Relaxed structures from a DFT study of Co substituting for Cu at the (211) twin boundary in θ-CuAl2

They can include metastable forms and reference structures, such as a clean host or a free molecule. Learned potentials proposed many of the starting structures, and made any amorphous part.

A bicrystal and its third vector (Al96CoCu47), relaxed in r2SCAN:
144
Lattice="6.8402 -4.8015 -0.0027 1.689 9.603 -0.0022 -0.014 -0.0041 28.1013" pbc="T T T"
Cu 1.478 2.087 0.712
Cu 2.323 6.888 0.711
Al 4.472 -0.745 1.02
Al 5.317 4.057 1.018
Al 5.99 -3.609 1.323
Al 6.833 1.192 1.318
Al 1.55 -0.361 1.498
Al 2.396 4.441 1.498
Al 3.812 1.884 1.704
Al 4.658 6.685 1.703
Cu 6.801 -1.243 1.823
Cu 7.647 3.557 1.819
Cu 5.333 0.3 3.059
Cu 6.179 5.101 3.06
Al 1.466 2.059 3.262
Al 2.311 6.86 3.263
Al 5.319 -2.182 3.712
Al 3.009 -0.57 3.688
Al 6.162 2.62 3.708
Al 3.855 4.232 3.686
Al 7.64 -0.086 4.018
Al 8.486 4.715 4.016
Cu 3.81 1.76 4.245
Cu 4.656 6.563 4.245
Cu 2.291 3.211 5.411
Cu 3.136 8.013 5.412
Al 5.299 0.22 5.613
Al 6.146 5.023 5.614
Al 6.793 -2.437 5.947
Al 7.638 2.365 5.942
Al 2.308 0.747 6.063
Al 3.152 5.549 6.061
Al 3.799 -1.894 6.366
Al 4.644 2.907 6.362
Cu 7.639 -0.112 6.575
Cu 8.484 4.691 6.573
Cu 5.286 -3.444 7.742
Cu 6.131 1.356 7.736
Al 2.281 3.135 7.966
Al 3.125 7.938 7.969
Al 3.781 0.492 8.31
Al 4.626 5.294 8.307
Al 6.115 -1.118 8.362
Al 6.961 3.684 8.356
Al 0.79 1.006 8.715
Al 1.636 5.804 8.71
Cu 3.772 -1.975 8.914
Cu 4.62 2.825 8.908
Cu 2.282 -0.535 10.127
Cu 3.129 4.261 10.121
Al 5.273 -3.495 10.277
Al 6.117 1.293 10.269
Al 0.783 3.394 10.574
Al 1.634 8.194 10.56
Al 3.17 1.787 10.783
Al 4.007 6.59 10.771
Al 4.611 -0.811 11.048
Al 5.462 3.99 11.036
Cu 0.775 0.92 11.268
Cu 1.62 5.708 11.261
Cu 6.082 -2.343 12.341
Cu 6.941 2.457 12.314
Al 2.251 -0.659 12.706
Al 3.11 4.127 12.699
Al 7.008 -0.083 13.037
Al 7.828 4.71 12.991
Al 4.712 1.722 13.075
Al 5.522 6.518 13.082
Al 1.503 1.988 13.347
Al 2.365 6.778 13.328
Cu 4.597 -0.715 13.611
Cu 5.445 4.092 13.6
Cu 6.238 -2.068 14.788
Cu 7.01 2.684 14.769
Al 3.206 0.725 15.084
Al 4.048 5.523 15.141
Al 1.755 3.599 15.414
Al 2.514 8.399 15.374
Al 6.975 5.16 15.542
Al 6.104 0.361 15.564
Al 3.877 -1.891 15.76
Al 4.662 2.949 15.794
Cu 1.707 6.033 15.835
Cu 0.868 1.217 15.88
Cu 2.328 -0.33 17.121
Co 3.197 4.465 17.093
Al 6.197 -2.075 17.333
Al 7.051 2.703 17.306
Al 2.38 2.229 17.749
Al 5.447 5.309 17.704
Al 3.193 6.867 17.732
Al 4.658 0.527 17.759
Al 0.963 4.847 18.026
Al 0.029 0.062 18.063
Cu 3.851 -1.79 18.299
Cu 4.732 2.988 18.312
Cu 5.351 -3.258 19.447
Cu 6.251 1.544 19.444
Al 3.219 4.55 19.581
Al 2.369 -0.238 19.657
Al 0.869 2.407 19.977
Al 1.74 7.212 19.985
Al 5.369 -0.787 20.112
Al 6.224 4.012 20.111
Al 3.89 1.863 20.417
Al 4.698 6.669 20.408
Cu 0.032 0.089 20.61
Cu 0.878 4.884 20.616
Cu 2.393 3.429 21.762
Cu 3.222 8.232 21.789
Al 5.383 -3.156 22
Al 6.24 1.638 22.007
Al 3.885 -0.506 22.345
Al 4.73 4.293 22.337
Al 1.545 1.109 22.399
Al 2.396 5.896 22.397
Al 6.88 -1.024 22.75
Al 7.72 3.784 22.749
Cu 3.896 1.96 22.95
Cu 4.736 6.762 22.948
Cu 5.383 0.523 24.16
Cu 6.228 5.327 24.157
Al 2.397 3.488 24.305
Al 3.243 8.293 24.317
Al 6.881 -3.401 24.606
Al 7.723 1.402 24.606
Al 4.509 -1.804 24.809
Al 5.353 3 24.809
Al 3.056 0.799 25.084
Al 3.9 5.598 25.084
Cu 6.892 -0.919 25.301
Cu 7.735 3.885 25.301
Cu 1.576 2.338 26.365
Cu 2.418 7.136 26.364
Al 5.415 0.664 26.742
Al 6.26 5.468 26.743
Al 0.694 0.078 27.026
Al 1.538 4.878 27.029
Al 2.965 -1.723 27.082
Al 3.811 3.08 27.08
Al 6.164 -1.983 27.381
Al 7.007 2.818 27.377
Cu 3.073 0.706 27.647
Cu 3.917 5.507 27.647

A bicrystal and its third vector (Al48CoCu23), relaxed in r2SCAN:
72
Lattice="7.6847 0 -0.0059 0.8445 4.8015 -0.0014 -0.0215 -0.0043 28.1088" pbc="T T T"
Cu 1.481 2.105 0.701
Al 5.32 4.07 1.01
Al 6.843 1.206 1.319
Al 2.399 4.457 1.488
Al 3.811 1.898 1.697
Cu 7.648 3.573 1.815
Cu 5.333 0.316 3.052
Al 1.465 2.072 3.256
Al 6.163 2.637 3.707
Al 3.854 4.246 3.684
Al 8.482 4.731 4.014
Cu 3.808 1.775 4.243
Cu 2.287 3.224 5.411
Al 5.298 0.234 5.609
Al 7.632 2.376 5.941
Al 2.309 0.759 6.069
Al 4.64 2.922 6.364
Cu 8.479 4.702 6.575
Cu 6.125 1.37 7.737
Al 2.276 3.148 7.971
Al 3.777 0.502 8.316
Al 6.956 3.697 8.366
Al 0.785 1.015 8.716
Cu 4.612 2.835 8.914
Cu 3.12 4.273 10.131
Al 6.109 1.309 10.276
Al 0.779 3.402 10.578
Al 3.167 1.796 10.798
Al 5.454 4 11.045
Cu 0.765 0.925 11.273
Cu 6.922 2.469 12.333
Al 3.099 4.146 12.702
Al 7.851 4.724 13.048
Al 4.684 1.726 13.126
Al 1.504 1.999 13.347
Cu 5.436 4.094 13.612
Cu 7.022 2.705 14.788
Al 3.172 0.704 15.151
Al 1.708 3.588 15.425
Al 6.085 0.362 15.565
Cu 0.828 1.21 15.848
Al 4.645 2.945 15.798
Co 3.161 4.441 17.099
Al 7.016 2.698 17.324
Al 4.562 0.475 17.731
Al 2.349 2.118 17.721
Al 0.097 0.024 18.03
Cu 4.694 2.963 18.317
Cu 6.196 1.503 19.428
Al 3.189 4.536 19.574
Al 0.861 2.391 19.972
Al 6.199 3.982 20.112
Al 3.842 1.842 20.416
Cu 0.006 0.071 20.609
Cu 2.362 3.424 21.765
Al 6.206 1.625 21.994
Al 4.7 4.291 22.329
Al 1.523 1.092 22.395
Al 7.697 3.774 22.742
Cu 3.87 1.957 22.945
Cu 5.359 0.523 24.155
Al 2.377 3.493 24.302
Al 7.702 1.407 24.599
Al 5.328 2.997 24.806
Al 3.032 0.798 25.081
Cu 7.713 3.888 25.294
Cu 1.555 2.341 26.358
Al 5.399 0.676 26.738
Al 0.678 0.081 27.024
Al 3.788 3.09 27.081
Al 6.996 2.825 27.378
Cu 3.057 0.715 27.646
